Relaxed crystal structures

K7TaAs4 (Pmn21), relaxed in r2SCAN:
{"group": "Pmn2_1", "cell": {"a": 10.227, "b": 9.155, "c": 8.318}, "sites": [["K", "2a", 0, 0.0391, 0], ["K", "2a", 0, 0.3413, 0.2079], ["K", "2a", 0, 0.9022, 0.4789], ["K", "4b", 0.2098, 0.5341, 0.4981], ["K", "4b", 0.2158, 0.1666, 0.6644], ["Ta", "2a", 0, 0.6762, 0.8729], ["As", "2a", 0, 0.4125, 0.7941], ["As", "2a", 0, 0.6851, 0.1712], ["As", "4b", 0.203, 0.8083, 0.7773]]}
